Relaxed surfaces of GeCdHgS4 (I-4)

Miller indices refer to the conventional cell with roughly a = 5.4 Å, c = 10.8 Å. A slab's termination, or an adsorbate's site, needn't be the most stable one. Unless it was free, the lattice is the bulk crystal's, which may come from another functional.

A (001) slab (6 Cd, 6 Ge, 6 Hg and 24 S atoms), relaxed in r2SCAN+rVV10 with the first 16 atoms held:
42
Lattice="7.6556 0 0 0 7.6556 0 0 0 30.5806" pbc="T T F"
Hg 5.742 1.914 12.59
Hg 1.914 5.742 12.59
S 0.241 1.716 13.911
S 3.587 2.112 13.911
S 4.069 5.544 13.911
S 7.414 5.939 13.911
Ge 0 0 15.29
Cd 3.828 0 15.29
Cd 0 3.828 15.29
Ge 3.828 3.828 15.29
S 5.939 0.241 16.67
S 5.544 3.587 16.67
S 2.112 4.069 16.67
S 1.716 7.414 16.67
Hg 1.914 1.914 17.99
Hg 5.742 5.742 17.99
Hg 5.742 5.742 8.101
S 3.86 1.629 8.301
S 7.623 2.199 8.301
S 0.377 5.609 8.444
S 3.451 5.874 8.444
Ge 3.751 0.093 9.8
Cd 0.011 0.236 9.809
Cd 3.817 3.592 9.809
Ge 0.077 3.735 9.8
S 5.964 4.055 11.151
S 5.519 7.429 11.151
S 2.087 0.241 11.264
S 1.741 3.586 11.264
S 0.241 5.568 19.317
S 3.586 5.915 19.317
S 4.055 1.691 19.43
S 7.429 2.136 19.43
Cd 3.592 3.839 20.772
Ge 0.094 3.905 20.781
Cd 0.236 7.645 20.772
Ge 3.734 7.579 20.781
S 5.875 4.205 22.137
S 5.609 7.279 22.137
S 2.198 0.032 22.28
S 1.629 3.796 22.28
Hg 5.742 1.914 22.479

A (100) slab (4 Cd, 4 Ge, 4 Hg and 16 S atoms), relaxed in r2SCAN+rVV10:
28
Lattice="5.4133 0 0 0 10.8004 0 0 0 25.8274" pbc="T T F"
S 3.999 9.817 6.841
S 1.654 6.329 7.105
Hg 0.137 8.174 7.311
Ge 2.335 5.824 9.066
Cd 3.109 10.103 9.064
S 1.329 4.111 9.916
S 3.963 6.909 9.878
S 4.386 1.33 10.101
S 1.161 9.294 10.346
Ge 0.106 0.009 11.511
Hg 2.834 2.651 11.556
Cd 5.286 5.546 11.583
S 4.037 9.508 12.595
S 1.058 1.435 12.94
S 1.649 6.835 12.888
S 4.083 4.108 13.232
Cd 2.834 0.146 14.245
Ge 2.601 5.409 14.316
Hg 5.286 8.051 14.272
S 1.545 3.893 15.482
S 3.734 6.73 15.726
S 4.157 1.508 15.95
S 1.378 9.511 15.912
Ge 0.371 0.423 16.761
Cd 5.011 4.703 16.764
Hg 2.57 2.774 18.516
S 1.053 0.929 18.723
S 4.121 4.417 18.986

A (001) slab (8 Cd, 8 Ge, 8 Hg and 32 S atoms), relaxed in r2SCAN+rVV10 with the first 18 atoms held:
56
Lattice="7.6556 0 0 0 7.6556 0 0 0 35.9808" pbc="T T F"
Ge 0 0 15.29
Cd 3.828 0 15.29
Cd 0 3.828 15.29
Ge 3.828 3.828 15.29
S 5.939 0.241 16.67
S 5.544 3.587 16.67
S 2.112 4.069 16.67
S 1.716 7.414 16.67
Hg 1.914 1.914 17.99
Hg 5.742 5.742 17.99
S 4.069 1.716 19.311
S 7.414 2.112 19.311
S 0.241 5.544 19.311
S 3.587 5.939 19.311
Cd 0 0 20.691
Ge 3.828 0 20.691
Ge 0 3.828 20.691
Cd 3.828 3.828 20.691
Hg 5.742 5.742 8.062
S 3.861 1.63 8.268
S 7.623 2.198 8.268
S 0.378 5.609 8.402
S 3.45 5.874 8.402
Ge 3.747 0.09 9.761
Cd 0.015 0.234 9.775
Cd 3.813 3.594 9.775
Ge 0.081 3.738 9.761
S 5.964 4.066 11.109
S 5.519 7.418 11.109
S 2.089 0.239 11.231
S 1.739 3.588 11.231
Hg 5.742 1.914 12.506
Hg 1.914 5.742 12.563
S 0.231 1.717 13.889
S 3.597 2.11 13.889
S 4.078 5.544 13.896
S 7.405 5.94 13.896
S 2.112 0.25 22.085
S 1.716 3.577 22.085
S 5.938 4.058 22.092
S 5.545 7.425 22.092
Hg 1.914 5.742 23.418
Hg 5.742 1.914 23.475
S 4.067 5.567 24.75
S 7.416 5.917 24.75
S 0.238 1.691 24.872
S 3.59 2.137 24.872
Cd 7.422 3.843 26.206
Ge 3.918 3.909 26.22
Cd 4.061 7.64 26.206
Ge 7.565 7.575 26.22
S 2.047 4.206 27.579
S 1.781 7.278 27.579
S 6.025 0.033 27.713
S 5.458 3.795 27.713
Hg 1.914 1.914 27.919
